Relaxed crystal structures

YbF3 (Pnma), relaxed in r2SCAN:
{"group": "Pnma", "cell": {"a": 6.063, "b": 6.786, "c": 4.597}, "sites": [["Yb", "4c", 0.1336, 0.25, 0.0445], ["F", "4c", 0.4697, 0.25, 0.8807], ["F", "8d", 0.1639, 0.5632, 0.8544]]}

PaO2F (Pnma), relaxed in r2SCAN:
{"group": "Pnma", "cell": {"a": 6.35, "b": 6.543, "c": 4.731}, "sites": [["Pa", "4c", 0.1232, 0.25, 0.0819], ["F", "4c", 0.4722, 0.25, 0.8995], ["O", "8d", 0.1595, 0.5572, 0.8547]]}

CeOF2 (Pnma), relaxed in r2SCAN:
{"group": "Pnma", "cell": {"a": 6.165, "b": 7.303, "c": 4.82}, "sites": [["Ce", "4c", 0.1459, 0.25, 0.0075], ["O", "4c", 0.4593, 0.25, 0.8628], ["F", "8d", 0.1624, 0.5674, 0.8504]]}
